Relaxed structures from a DFT study of one Ir atom on free-standing pristine monolayer 1T-TiS2

They can include metastable forms and reference structures, such as a clean host or a free molecule. Learned potentials proposed many of the starting structures, and made any amorphous part.

A slab (IrS32Ti16, net moment 3 μB), relaxed in r2SCAN+rVV10:
49
Lattice="13.645 0 0 -6.8225 11.8169 0 0 0 17" pbc="T T F"
S 7.743 8.134 6.804
S -4.113 11.423 6.813
S 5.821 11.481 6.814
S 11.028 2.5 7.021
S -0.842 5.446 6.997
S 2.578 5.4 7.018
S 5.963 5.377 7.03
S 9.367 5.375 7.046
S 0.858 8.4 7.018
S 4.27 8.378 6.996
S 2.526 11.363 7.023
S 0.859 2.443 7.052
S 4.231 2.433 7.112
S 7.617 2.451 7.072
S -2.584 8.406 7.071
S -0.896 11.31 7.112
Ti 7.627 10.293 7.559
Ti -0.925 1.634 8.397
Ti 0.886 4.482 8.406
Ti 11.048 4.475 8.418
Ti -4.24 7.349 8.437
Ti 5.977 7.302 8.383
Ti -0.798 7.367 8.412
Ti 2.607 7.451 8.406
Ti 4.261 10.398 8.377
Ti 5.893 1.451 8.491
Ti 9.332 1.456 8.451
Ti 4.219 4.367 8.462
Ti 7.649 4.373 8.484
Ti 0.772 10.36 8.461
Ti 2.423 1.355 8.554
Ti -2.689 10.273 8.572
S 6.207 9.507 9.588
Ir -5.321 10.649 9.744
S 11.08 0.491 9.81
S -0.877 3.509 9.818
S -2.496 6.346 9.835
S 0.872 6.418 9.825
S 7.648 6.428 9.827
S 4.296 6.455 9.818
S 2.634 9.364 9.811
S 7.667 0.482 9.886
S 5.943 3.437 9.897
S 2.53 3.506 9.869
S 9.368 3.455 9.859
S -0.799 9.325 9.875
S 4.194 0.463 9.955
S 0.7 0.914 10.126
S -3.894 8.96 10.196

A slab (IrS32Ti16, net moment 2 μB), relaxed in r2SCAN+rVV10:
49
Lattice="13.645 0 0 -6.8225 11.8169 0 0 0 17" pbc="T T F"
S 4.251 2.459 6.803
S 7.683 2.456 6.811
S -0.857 5.413 6.828
S 2.544 5.425 6.813
S 5.967 5.429 6.802
S 9.384 5.425 6.816
S -2.559 8.37 6.833
S 0.853 8.376 6.827
S -0.861 11.317 6.816
S 0.828 2.443 6.859
S 11.112 2.441 6.868
S 4.268 8.401 6.859
S 7.676 8.41 6.868
S -4.299 11.304 6.869
S 2.59 11.313 6.867
S 5.965 11.327 6.866
Ti 2.564 1.498 8.211
Ti 5.966 1.471 8.226
Ti 9.347 1.496 8.212
Ti 0.858 4.444 8.229
Ti 4.27 4.427 8.207
Ti 7.681 4.444 8.224
Ti 11.088 4.425 8.236
Ti -0.864 7.391 8.229
Ti 2.553 7.377 8.229
Ti 5.955 7.369 8.211
Ti 9.382 7.37 8.238
Ti 0.857 10.339 8.234
Ti -2.541 10.353 8.239
Ti -0.848 1.472 8.309
Ti -5.95 10.327 8.32
Ti 4.271 10.34 8.308
S 4.299 0.491 9.637
S 7.642 0.491 9.635
S 2.567 3.474 9.635
S 5.958 3.453 9.616
S 9.365 3.475 9.635
S -2.557 6.405 9.644
S 0.852 6.401 9.639
S 4.245 6.381 9.634
S 7.694 6.369 9.637
S -0.855 9.352 9.643
S -0.859 3.475 9.666
S -4.252 9.347 9.679
S 2.531 9.346 9.665
S 1.026 0.604 9.794
S 10.902 0.598 9.818
S 5.96 9.149 9.794
Ir 5.972 11.324 10.198

A slab (IrS32Ti16, net moment 2 μB), relaxed in r2SCAN+rVV10:
49
Lattice="13.645 0 0 -6.8225 11.8169 0 0 0 17" pbc="T T F"
S 1.038 2.536 6.787
S 10.919 2.556 6.772
S 5.994 11.133 6.788
S 7.619 2.493 6.944
S -0.855 5.43 6.908
S 9.326 5.45 6.942
S -2.59 8.393 6.929
S 0.855 8.37 6.914
S -0.888 11.34 6.929
S 2.546 11.32 6.912
S 4.23 2.465 7.033
S 2.582 5.425 6.972
S 5.94 5.434 6.994
S 4.269 8.349 6.974
S 7.656 8.4 7.034
S -4.321 11.357 7.058
Ti -0.836 1.472 7.53
Ti 9.31 1.483 8.312
Ti 0.837 4.501 8.347
Ti 11.046 4.486 8.309
Ti -0.877 7.409 8.298
Ti 2.554 7.389 8.343
Ti 0.82 10.348 8.3
Ti 5.936 1.496 8.362
Ti 4.256 4.443 8.425
Ti 7.65 4.445 8.373
Ti 5.957 7.389 8.425
Ti 9.349 7.403 8.363
Ti -2.557 10.339 8.355
Ti 4.198 10.321 8.352
Ti 2.539 1.482 8.504
Ti 7.663 10.355 8.504
S 7.679 0.478 9.733
S 9.39 3.443 9.724
S -2.543 6.402 9.732
S 0.815 6.427 9.747
S -0.845 9.349 9.737
S 2.516 9.373 9.748
S 4.341 0.471 9.806
S 10.963 0.481 9.797
Ir -0.564 1.297 9.789
S 5.97 3.449 9.801
S -0.899 3.543 9.78
S 2.505 3.48 9.807
S 4.23 6.42 9.813
S 7.675 6.4 9.802
S -4.208 9.301 9.806
S 5.915 9.385 9.809
S 1.324 0.225 10.228

A slab (IrS32Ti16, net moment 2 μB), relaxed in r2SCAN+rVV10:
49
Lattice="13.645 0 0 -6.8225 11.8169 0 0 0 17" pbc="T T F"
S 7.667 2.415 6.817
S 5.956 5.374 6.804
S 9.39 5.371 6.813
S -2.557 8.341 6.818
S 0.848 8.327 6.83
S 4.247 8.34 6.815
S 7.671 8.343 6.804
S -0.853 11.284 6.834
S 2.559 11.29 6.83
S 0.847 2.425 6.868
S 4.229 2.401 6.87
S 11.118 2.41 6.871
S -0.827 5.354 6.87
S 2.535 5.357 6.861
S -4.264 11.324 6.871
S 5.974 11.314 6.861
Ti 9.39 1.433 8.235
Ti 5.985 1.453 8.24
Ti 4.267 4.415 8.213
Ti 7.67 4.381 8.225
Ti 11.051 4.412 8.216
Ti -0.846 7.339 8.235
Ti 5.982 7.338 8.208
Ti 2.565 7.36 8.232
Ti 9.388 7.357 8.226
Ti -2.562 10.281 8.24
Ti 0.834 10.31 8.232
Ti 4.255 10.285 8.232
Ti 7.656 10.285 8.214
Ti 2.58 1.424 8.321
Ti 12.799 1.435 8.31
Ti 0.858 4.386 8.31
S 7.673 0.449 9.645
S 6.007 3.404 9.638
S 9.348 3.406 9.636
S -2.574 6.39 9.637
S 4.272 6.386 9.637
S 7.663 6.367 9.617
S -4.244 9.283 9.639
S -0.852 9.319 9.645
S 2.558 9.314 9.642
S 5.951 9.294 9.637
S 4.276 0.445 9.68
S 11.058 0.444 9.668
S 0.846 6.389 9.668
S 0.842 0.245 9.798
S -1.038 3.513 9.822
S 2.732 3.519 9.797
Ir 0.854 2.421 10.196

A slab (IrS32Ti16, net moment 3 μB), relaxed in r2SCAN+rVV10:
49
Lattice="13.645 0 0 -6.8225 11.8169 0 0 0 17" pbc="T T F"
S -3.735 11.067 6.081
S 7.624 7.789 6.623
S -2.432 8.16 6.901
Ti -5.503 9.967 6.928
S 6.056 10.994 6.871
S -0.675 11.516 7.021
S 9.434 5.202 7.235
S 0.923 8.383 7.158
S 4.243 8.351 7.179
S 2.62 11.473 7.239
S 7.688 2.502 7.326
S 5.861 5.287 7.315
S -0.767 5.26 7.469
S 2.425 5.323 7.498
S 4.011 2.443 7.571
S 11.258 2.433 7.658
S 0.773 1.732 7.821
Ti -2.496 10.371 7.984
Ti 9.332 7.275 8.311
Ti 5.91 7.312 8.549
Ti -0.929 7.483 8.509
Ti 0.888 10.374 8.521
Ti 2.586 7.505 8.622
Ti 4.385 10.399 8.557
Ti 5.934 1.494 8.663
Ti 9.366 1.481 8.802
Ti 4.237 4.4 8.818
Ti 7.649 4.387 8.765
Ti 11.04 4.503 8.889
Ir -6.483 11.408 8.901
S -4.574 9.707 9.041
Ti 0.816 4.746 9.129
Ti 2.426 1.589 9.42
Ti 12.637 1.711 9.498
S -0.984 9.444 9.76
S 4.255 0.207 9.887
S 7.725 6.57 9.912
S 6.06 9.529 9.911
S -2.679 6.656 9.966
S 2.567 9.418 9.976
S 7.585 0.435 10.072
S 4.34 6.543 10.074
S 5.97 3.418 10.18
S 9.291 3.506 10.234
S 0.82 6.685 10.213
S 10.885 0.386 10.292
S 2.552 3.641 10.472
S -0.938 3.781 10.547
S 0.777 0.763 10.919

A slab (IrS32Ti16, net moment 3 μB), relaxed in r2SCAN+rVV10:
49
Lattice="13.645 0 0 -6.8225 11.8169 0 0 0 17" pbc="T T F"
S 7.721 7.819 6.512
S 6.034 11.032 6.491
S -2.478 8.322 6.898
S 4.257 8.347 6.911
S 5.911 5.2 6.992
S 0.877 8.402 6.979
S -0.84 11.385 7.032
S -4.213 11.452 6.997
S 2.539 11.481 7.036
S 9.421 5.184 7.061
S 7.644 2.433 7.164
S -0.822 5.327 7.191
S 2.478 5.318 7.169
S 4.147 2.445 7.258
S 0.669 2.299 7.481
S 11.192 2.428 7.456
Ti 7.871 9.774 7.554
Ti 5.965 7.114 8.147
Ti 4.383 10.441 8.146
Ti -4.15 7.223 8.265
Ir 0.258 0.136 8.398
Ti -0.821 7.445 8.373
Ti 2.625 7.485 8.4
Ti -2.575 10.335 8.351
Ti 0.831 10.348 8.424
Ti 9.315 1.449 8.631
Ti 5.921 1.469 8.574
Ti 7.699 4.338 8.582
Ti 4.199 4.359 8.586
Ti -2.594 4.519 8.652
Ti 0.846 4.594 8.709
Ti 2.472 1.554 8.912
Ti 12.467 1.835 9.35
S 6.342 9.879 9.42
S -4.367 9.262 9.476
S 7.62 6.486 9.697
S 2.677 9.396 9.722
S 4.372 6.533 9.778
S -0.861 9.357 9.804
S -2.591 6.565 9.874
S 0.882 6.567 9.916
S 4.26 0.339 9.951
S 7.608 0.413 9.957
S 5.947 3.425 9.978
S 10.871 0.351 10.093
S 9.293 3.497 10.052
S 2.589 3.627 10.135
S -0.925 3.878 10.335
S 0.866 0.934 10.509

A slab (IrS32Ti16, net moment 0.7 μB), relaxed in r2SCAN+rVV10:
49
Lattice="13.645 0 0 -6.8225 11.8169 0 0 0 17" pbc="T T F"
S 4.314 2.501 6.283
S 7.654 2.481 6.328
S 10.929 2.553 6.323
S 9.354 5.424 6.328
S -2.505 8.301 6.306
S 0.897 8.345 6.35
S 7.666 8.307 6.282
S -4.126 11.245 6.281
S -0.767 11.313 6.307
S -0.805 5.357 6.423
S 2.514 5.382 6.425
S 5.942 5.432 6.372
S 4.271 8.426 6.424
S 2.633 11.313 6.422
S 0.763 2.269 6.78
S 6.092 11.499 6.779
Ti 2.817 1.43 7.702
Ti 6.017 1.469 7.734
Ti -4.233 7.348 7.734
Ti -0.823 7.397 7.735
Ti -5.799 10.139 7.7
Ti -2.49 10.3 7.664
Ti 0.858 10.308 7.735
Ti 9.224 1.494 7.797
Ti 4.261 4.434 7.811
Ti 7.62 4.463 7.785
Ti 10.993 4.559 7.797
Ti 2.587 7.369 7.796
Ti 5.966 7.387 7.811
Ti 0.861 4.475 7.942
Ti 4.23 10.311 7.941
Ti 12.293 1.766 7.954
Ir 0.661 0.603 8.698
S 4.322 0.435 9.157
S 7.613 0.474 9.2
S 2.637 3.415 9.207
S 5.973 3.429 9.178
S 9.306 3.49 9.186
S 4.267 6.399 9.209
S 7.692 6.407 9.177
S -2.574 6.464 9.2
S -4.186 9.333 9.156
S -0.824 9.338 9.152
S 6.037 9.303 9.206
S 10.892 0.528 9.328
S -0.981 3.597 9.329
S 0.86 6.434 9.252
S 2.533 9.332 9.252
S 1.063 0.369 10.719

A slab (IrS32Ti16, net moment 2 μB), relaxed in r2SCAN+rVV10:
49
Lattice="13.645 0 0 -6.8225 11.8169 0 0 0 17" pbc="T T F"
S 1.23 2.579 6.782
S 10.713 2.579 6.768
S 7.598 2.48 7.149
S -0.851 5.303 7.118
S 2.667 5.459 7.124
S 9.278 5.468 7.11
S -2.588 8.343 7.13
S 0.885 8.335 7.134
S -0.852 11.282 7.109
S 4.338 2.473 7.157
S 5.969 5.458 7.213
S -4.322 11.272 7.194
S 2.621 11.27 7.186
S 4.292 8.397 7.275
S 7.645 8.392 7.269
S 5.975 11.377 7.419
Ti -0.854 2.157 7.546
Ti 2.616 1.44 8.487
Ti 9.317 1.451 8.458
Ti 1.055 4.521 8.467
Ti 10.882 4.532 8.454
Ti -0.859 7.317 8.469
Ti -2.527 10.284 8.536
Ti 0.802 10.306 8.524
Ti 5.956 1.44 8.551
Ti 4.324 4.428 8.612
Ti 7.613 4.42 8.594
Ti 2.615 7.458 8.604
Ti 9.316 7.451 8.605
Ti 5.974 7.391 8.721
Ti -5.932 10.377 8.779
Ti 4.226 10.381 8.78
Ir 12.79 0.709 9.436
S -0.857 3.163 9.639
S 4.304 0.46 9.939
S 7.631 0.453 9.926
S 2.53 3.43 9.917
S 9.391 3.433 9.904
S -2.537 6.324 9.927
S 0.818 6.331 9.922
S -0.857 9.288 9.928
S 5.97 3.422 10.019
S 4.239 6.378 10.051
S 7.69 6.379 10.051
S -4.159 9.305 10.064
S 2.451 9.302 10.058
S 5.963 9.329 10.14
S 1.264 0.422 10.232
S 10.663 0.435 10.211

A slab (IrS32Ti16, net moment 2 μB), relaxed in r2SCAN+rVV10:
49
Lattice="13.645 0 0 -6.8225 11.8169 0 0 0 17" pbc="T T F"
S 11.048 3.051 6.074
S 1.38 2.708 6.633
Ti -0.765 2.064 6.93
S -0.731 5.633 6.911
S 6.216 11.563 6.879
S 9.119 5.468 7.026
S 2.716 5.564 7.247
S 7.52 8.35 7.248
S -2.606 8.427 7.166
S -4.235 11.315 7.186
S 4.428 2.433 7.327
S 5.927 5.407 7.341
S 0.946 8.527 7.48
S -0.707 11.26 7.508
S 7.818 2.251 7.579
S 4.203 8.531 7.669
S 3.231 11.623 7.83
Ti 11.033 4.478 7.967
Ti 0.988 4.444 8.323
Ti -0.91 7.285 8.511
Ti 9.316 7.423 8.537
Ti 2.638 1.442 8.572
Ti -2.681 10.313 8.633
Ti 7.557 10.408 8.576
Ti 7.694 4.393 8.666
Ti 6 1.477 8.826
Ti 4.324 4.413 8.779
Ti 5.958 7.355 8.821
Ir 12.125 0.504 8.908
Ti 2.523 7.318 8.903
S -1.015 3.008 9.038
Ti 0.595 10.161 9.137
Ti 9.346 1.312 9.422
Ti 4.143 10.095 9.516
S -2.57 6.249 9.754
S 0.659 0.498 9.919
S 2.374 3.418 9.921
S 9.634 3.588 9.893
S 0.691 6.178 9.969
S -4.331 9.334 9.997
S 4.094 0.49 10.094
S 7.764 6.357 10.084
S 5.991 3.47 10.193
S 4.253 6.304 10.25
S -1.087 9.191 10.22
S 6.161 9.241 10.305
S 7.51 0.397 10.48
S 2.307 9.121 10.555
S 10.891 0.301 10.926

A slab (IrS32Ti16, net moment 3 μB), relaxed in r2SCAN+rVV10:
49
Lattice="13.645 0 0 -6.8225 11.8169 0 0 0 17" pbc="T T F"
S 6.354 11.529 6.494
S 1.193 2.739 6.661
S 10.863 2.575 6.914
S -4.095 11.384 6.866
S 9.285 5.427 7.045
S -0.851 5.512 6.951
S 7.542 8.294 7.046
S -2.589 8.374 7.025
S 4.423 2.515 7.079
S 2.688 5.517 7.128
S 5.974 5.413 7.193
S -0.685 11.292 7.22
S 7.774 2.378 7.274
S 0.893 8.455 7.307
S 4.129 8.402 7.512
S 3.195 11.26 7.571
Ti -0.691 1.937 7.659
Ti -5.954 10.454 8.093
Ti 2.701 1.562 8.287
Ti 0.91 4.513 8.347
Ti 11.03 4.467 8.374
Ti -0.927 7.32 8.421
Ti 9.345 7.425 8.425
Ti -2.663 10.36 8.418
Ti 6.093 1.462 8.592
Ti 4.328 4.428 8.624
Ti 7.67 4.452 8.577
Ti 5.956 7.4 8.641
Ir 5.351 11.668 8.603
Ti 2.472 7.201 8.743
Ti 9.53 1.421 8.848
Ti 0.607 10.206 8.856
Ti 3.867 9.873 9.424
S 0.613 0.576 9.519
S -0.827 3.344 9.55
S -4.344 9.447 9.746
S 4.135 0.515 9.831
S 2.499 3.38 9.809
S -2.607 6.418 9.836
S 0.665 6.253 9.943
S 6.009 3.445 10.014
S 9.506 3.542 9.965
S 7.727 6.423 9.965
S -1.076 9.298 10.013
S 6.106 9.376 9.991
S 7.646 0.487 10.089
S 4.261 6.309 10.101
S 10.853 0.285 10.506
S 2.102 9.042 10.483

A slab (IrS32Ti16, net moment 3 μB), relaxed in r2SCAN+rVV10:
49
Lattice="13.645 0 0 -6.8225 11.8169 0 0 0 17" pbc="T T F"
S 6.42 10.849 6.391
S -4.134 11.366 7.146
S 4.298 2.496 7.349
S 0.836 2.689 7.322
S 7.592 8.051 7.315
S 7.693 2.432 7.439
S 11.068 2.721 7.41
S 9.337 5.383 7.442
S -2.568 8.336 7.382
S -0.722 11.276 7.45
S 3.142 11.362 7.431
S 5.939 5.352 7.502
S -0.848 5.532 7.473
S 2.616 5.493 7.497
S 0.897 8.436 7.587
S 4.224 8.369 7.708
Ti 7.646 10.255 8.232
Ir 5.399 11.674 8.209
Ti 2.607 1.558 8.596
Ti -2.672 10.364 8.676
Ti 6.037 1.43 8.813
Ti 9.489 1.47 8.797
Ti -0.812 2.122 8.817
Ti 9.334 7.445 8.796
Ti 4.271 4.432 8.92
Ti 7.635 4.408 8.904
Ti 0.915 4.617 8.885
Ti 10.94 4.598 8.939
Ti -0.902 7.373 8.852
Ti 5.958 7.319 8.99
Ti 2.496 7.3 9.052
Ti 0.663 10.234 9.086
Ti 4.135 9.984 9.412
S 0.539 0.327 9.667
S -4.355 9.433 10.028
S 4.126 0.501 10.106
S 7.713 0.522 10.226
S 2.526 3.333 10.205
S 11.084 0.514 10.281
S 5.977 3.369 10.279
S 9.388 3.462 10.289
S 7.718 6.361 10.301
S -2.611 6.524 10.298
S 6.118 9.211 10.338
S -1.014 9.409 10.315
S -0.864 3.689 10.401
S 4.25 6.275 10.404
S 0.743 6.433 10.395
S 2.337 9.267 10.609

A slab (IrS32Ti16, net moment 3 μB), relaxed in r2SCAN+rVV10:
49
Lattice="13.645 0 0 -6.8225 11.8169 0 0 0 17" pbc="T T F"
S 5.611 10.939 6.476
S 4.261 2.47 7.449
S 4.323 8.292 7.416
S 0.872 8.384 7.448
S 2.525 11.431 7.408
S 0.77 2.464 7.526
S 7.677 2.506 7.514
S 2.539 5.393 7.489
S 6.006 5.403 7.52
S -2.55 8.336 7.533
S -4.274 11.233 7.501
S -0.869 11.336 7.465
S 11.102 2.552 7.623
S -0.868 5.419 7.561
S 9.38 5.408 7.58
S 7.756 8.34 7.587
Ir 0.102 0.149 7.879
Ti 4.483 10.498 8.515
Ti 2.518 1.446 8.868
Ti 5.943 1.487 8.862
Ti 9.288 1.487 8.912
Ti 4.243 4.397 8.872
Ti 0.889 4.494 8.942
Ti 5.936 7.335 8.915
Ti -0.811 7.418 8.891
Ti 2.601 7.46 8.872
Ti 0.926 10.33 8.859
Ti -2.492 10.379 8.898
Ti 7.654 4.449 9.027
Ti -2.587 4.506 9.03
Ti -4.178 7.315 8.979
Ti 7.843 10.008 9.187
Ti 12.531 1.745 9.28
S 0.823 0.473 10.213
S 2.653 9.418 10.157
S 5.893 9.376 10.249
S 11.003 0.399 10.304
S 4.277 0.494 10.291
S 7.665 0.492 10.299
S 2.574 3.439 10.3
S 5.915 3.417 10.325
S 0.907 6.446 10.305
S 4.256 6.412 10.299
S -0.784 9.392 10.285
S 9.348 3.45 10.388
S 7.662 6.389 10.375
S -2.494 6.466 10.41
S -0.851 3.66 10.524
S -4.087 9.275 10.484

A slab (IrS32Ti16, net moment 3 μB), relaxed in r2SCAN+rVV10:
49
Lattice="13.645 0 0 -6.8225 11.8169 0 0 0 17" pbc="T T F"
S 5.311 10.951 6.468
Ir 0.18 0.104 7.34
S 4.291 8.223 7.37
S 2.44 11.422 7.367
S 0.872 2.389 7.5
S 7.672 2.497 7.512
S -0.832 5.403 7.541
S 2.537 5.354 7.509
S 5.999 5.399 7.514
S -2.561 8.395 7.542
S 0.847 8.368 7.452
S -0.921 11.339 7.509
S -4.317 11.381 7.498
S 4.257 2.46 7.557
S 11.154 2.51 7.577
S 9.394 5.426 7.557
S 7.749 8.408 7.579
Ti 4.317 10.372 8.544
Ti 2.598 7.431 8.835
Ti 0.913 10.352 8.831
Ti 5.95 1.492 8.925
Ti 9.353 1.514 8.889
Ti 4.267 4.403 8.926
Ti 5.986 7.347 8.894
Ti -0.856 7.388 8.877
Ti 2.491 1.437 9.043
Ti 7.687 4.441 8.966
Ti -2.555 4.461 8.962
Ti 0.894 4.529 9.016
Ti -4.238 7.382 8.968
Ti -2.451 10.33 9.019
Ti -0.867 1.592 9.121
Ti -5.879 10.275 9.121
S 2.626 9.398 10.145
S 11.1 0.386 10.185
S 5.881 9.427 10.187
S 7.718 0.484 10.293
S 4.275 6.447 10.295
S 0.889 6.451 10.322
S -0.791 9.363 10.325
S 4.301 0.492 10.368
S 5.963 3.445 10.351
S 9.38 3.437 10.353
S -0.836 3.526 10.429
S 2.574 3.482 10.367
S -2.515 6.427 10.363
S 7.664 6.408 10.354
S -4.19 9.334 10.431
S 0.904 0.526 10.532

A slab (IrS32Ti16, net moment 2 μB), relaxed in r2SCAN+rVV10:
49
Lattice="13.645 0 0 -6.8225 11.8169 0 0 0 17" pbc="T T F"
S 7.686 8.185 6.784
S -4.094 11.407 6.784
S 5.788 11.428 6.772
S 0.834 2.484 6.905
S 11.016 2.504 6.939
S -0.9 5.448 6.925
S 2.545 5.424 6.91
S 0.801 8.394 6.925
S 4.235 8.376 6.907
S 2.486 11.365 6.939
S 4.271 2.479 6.968
S 7.628 2.49 6.989
S 5.959 5.404 6.969
S 9.347 5.454 7.03
S -0.901 11.336 7.029
S -2.632 8.413 7.057
Ti -5.968 10.341 7.528
Ti 12.737 1.542 8.306
Ti 2.53 1.554 8.344
Ti 4.241 4.446 8.337
Ti 0.811 4.462 8.294
Ti 2.511 7.405 8.296
Ti 5.891 7.374 8.346
Ti 4.177 10.354 8.307
Ti 5.947 1.499 8.419
Ti 9.344 1.498 8.367
Ti 7.645 4.441 8.421
Ti 11.034 4.46 8.36
Ti -0.865 7.393 8.351
Ti 0.799 10.371 8.359
Ti 9.353 7.41 8.502
Ti -2.596 10.353 8.503
S 11.077 0.498 9.721
S -0.851 3.456 9.728
S 2.507 3.482 9.742
S 0.845 6.404 9.732
S 4.207 6.427 9.743
S 2.548 9.349 9.729
S 4.196 0.537 9.804
S 7.659 0.503 9.797
S 0.79 0.596 9.777
S 5.921 3.475 9.808
S 9.364 3.455 9.797
S -2.517 6.354 9.803
S 7.603 6.439 9.805
S -0.79 9.343 9.803
S 5.836 9.355 9.788
Ir -5.688 10.167 9.786
S -3.803 9.093 10.228

A slab (IrS32Ti16, net moment 2 μB), relaxed in r2SCAN+rVV10:
49
Lattice="13.645 0 0 -6.8225 11.8169 0 0 0 17" pbc="T T F"
S 1.107 2.775 6.789
S 5.825 10.905 6.767
S 4.367 2.517 6.937
S 7.684 8.235 6.934
S -4.224 11.295 6.852
S -2.537 8.328 6.954
S 0.885 8.351 6.992
S -0.816 11.322 6.952
S 7.76 2.445 7.078
S 9.442 5.336 7.085
S -0.846 5.383 7.101
S 2.609 5.424 7.076
S 6.033 5.373 7.063
S 4.284 8.309 7.067
S 2.588 11.333 7.091
S 11.338 2.306 7.384
Ir -0.186 1.064 7.563
Ti 2.542 1.518 8.222
Ti 7.634 10.31 8.22
Ti -2.575 10.34 8.284
Ti 5.876 1.456 8.395
Ti -0.826 7.436 8.402
Ti 2.6 7.384 8.446
Ti -4.292 7.458 8.394
Ti 0.815 10.288 8.396
Ti 9.202 1.34 8.541
Ti 4.337 4.437 8.467
Ti 7.753 4.382 8.533
Ti 0.935 4.476 8.538
Ti 5.997 7.305 8.465
Ti 4.286 10.277 8.526
Ti -2.52 4.64 8.556
Ti 12.218 1.791 9.469
S 0.809 0.508 9.581
S 4.224 0.476 9.733
S -4.273 9.385 9.733
S 2.572 3.362 9.813
S 0.884 6.471 9.845
S 2.515 9.297 9.84
S -0.894 9.377 9.795
S 6.047 9.38 9.808
S 7.576 0.42 9.886
S 5.974 3.398 9.869
S 9.455 3.393 9.9
S 4.304 6.379 9.885
S 7.718 6.411 9.87
S -2.544 6.511 9.894
S 10.786 0.223 10.233
S -0.771 3.813 10.23

A slab (IrS32Ti16, net moment 2 μB), relaxed in r2SCAN+rVV10:
49
Lattice="13.645 0 0 -6.8225 11.8169 0 0 0 17" pbc="T T F"
S 7.596 8.01 6.771
S -3.961 11.601 6.765
S 9.367 5.309 7.106
S -0.895 5.41 7.13
S 2.52 5.44 7.114
S -2.632 8.429 7.105
S 0.85 8.422 7.131
S -0.752 11.398 7.115
S 0.776 2.441 7.193
S 7.719 2.442 7.204
S 4.309 2.521 7.162
S 5.94 5.345 7.152
S 4.251 8.458 7.185
S 11.097 2.436 7.266
S 2.599 11.344 7.266
S 6.015 11.316 7.417
Ti -5.386 10.028 7.532
Ti 9.344 7.177 8.448
Ti 2.533 1.536 8.477
Ti 0.827 4.514 8.534
Ti 5.883 7.332 8.456
Ti -0.928 7.438 8.47
Ti 2.485 7.384 8.531
Ti -2.373 10.478 8.464
Ti 6.008 1.532 8.604
Ti 4.221 4.432 8.554
Ti 7.652 4.38 8.599
Ti 11.116 4.363 8.605
Ti 0.949 10.367 8.607
Ti 9.399 1.479 8.714
Ti -0.813 1.512 8.78
Ti 4.285 10.303 8.776
Ir 7.016 10.763 9.433
S -4.512 9.515 9.618
S 4.238 0.488 9.911
S 2.539 3.512 9.934
S 0.792 6.447 9.936
S 4.216 6.397 9.923
S 7.668 6.436 9.898
S -2.619 6.483 9.917
S -0.935 9.374 9.927
S 7.642 0.497 10.049
S 5.94 3.468 10.008
S 9.36 3.491 10.046
S 11.046 0.527 10.149
S -0.862 3.587 10.066
S 2.46 9.302 10.062
S 1 0.92 10.235
S 5.723 9.051 10.203

A slab (IrS32Ti16, net moment 3 μB), relaxed in r2SCAN+rVV10:
49
Lattice="13.645 0 0 -6.8225 11.8169 0 0 0 17" pbc="T T F"
S 10.911 2.569 6.475
S 7.663 8.181 6.524
S -0.823 5.447 6.613
S 9.303 5.39 6.593
S -2.536 8.369 6.63
S 7.617 2.428 6.697
S 0.993 2.484 6.691
S 2.582 5.421 6.703
S 5.922 5.371 6.717
S 0.912 8.406 6.677
S 4.261 8.352 6.712
S -0.848 11.327 6.705
S 2.577 11.307 6.704
S 4.175 2.405 6.845
S 6.015 11.331 6.79
S -4.231 11.398 6.762
Ti -0.933 1.838 7.709
Ti -5.762 10.024 7.827
Ti 11.023 4.469 7.98
Ti -4.206 7.284 8.018
Ti -0.842 7.398 7.977
Ti 5.911 1.481 8.131
Ti 9.311 1.463 8.059
Ti 4.233 4.35 8.142
Ti 7.627 4.429 8.112
Ti 0.888 4.528 8.079
Ti 5.926 7.346 8.107
Ti 2.594 7.418 8.14
Ti 0.887 10.323 8.127
Ti -2.491 10.356 8.101
Ti 4.315 10.368 8.138
Ti 2.326 1.369 8.491
Ir 13.468 -0.001 9.123
S -0.923 3.469 9.372
S 9.402 3.462 9.441
S -2.541 6.395 9.425
S -4.263 9.263 9.421
S 7.717 0.5 9.516
S 11.129 0.553 9.485
S 0.818 6.415 9.487
S 4.27 6.42 9.536
S 7.707 6.371 9.472
S -0.839 9.319 9.487
S 6.072 9.314 9.501
S 4.314 0.4 9.589
S 5.96 3.433 9.553
S 2.497 3.53 9.594
S 2.563 9.357 9.553
S 1.377 0.608 10.525

A slab (IrS32Ti16, net moment 2 μB), relaxed in r2SCAN+rVV10:
49
Lattice="13.645 0 0 -6.8225 11.8169 0 0 0 17" pbc="T T F"
S 0.844 2.744 6.983
S -4.042 11.191 6.961
S 5.719 11.199 6.985
Ir 0.845 0.5 7.144
S 4.373 2.542 7.073
S 10.956 2.535 7.084
S 7.661 8.237 7.073
S 7.666 2.495 7.175
S 5.976 5.41 7.171
S 9.346 5.412 7.175
S -0.907 5.481 7.186
S 2.577 5.49 7.179
S -2.539 8.317 7.183
S 4.215 8.319 7.18
S 0.836 8.379 7.213
S -0.801 11.338 7.181
S 2.47 11.335 7.188
Ti 12.511 1.631 8.501
Ti 2.797 1.658 8.483
Ti 0.847 4.476 8.522
Ti 7.647 10.043 8.484
Ti -2.553 10.331 8.52
Ti 4.218 10.33 8.522
Ti 6.015 1.466 8.579
Ti 9.289 1.483 8.59
Ti -2.587 4.511 8.582
Ti 4.292 4.508 8.585
Ti 5.902 7.339 8.578
Ti 9.397 7.334 8.586
Ti -0.853 7.418 8.639
Ti 2.516 7.397 8.637
Ti 0.847 10.323 8.637
Ti 7.666 4.436 8.667
S 0.844 0.498 9.442
S 4.253 0.521 9.927
S 11.056 0.518 9.942
S -0.892 3.459 9.938
S 2.561 3.468 9.935
S 5.951 9.34 9.932
S -4.295 9.353 9.93
S 7.654 0.516 10.035
S 5.947 3.459 10.001
S 9.36 3.454 10.005
S -2.589 6.402 10.035
S 0.837 6.392 10.027
S 4.262 6.404 10.039
S 7.659 6.414 10.001
S -0.895 9.375 10.022
S 2.555 9.376 10.026
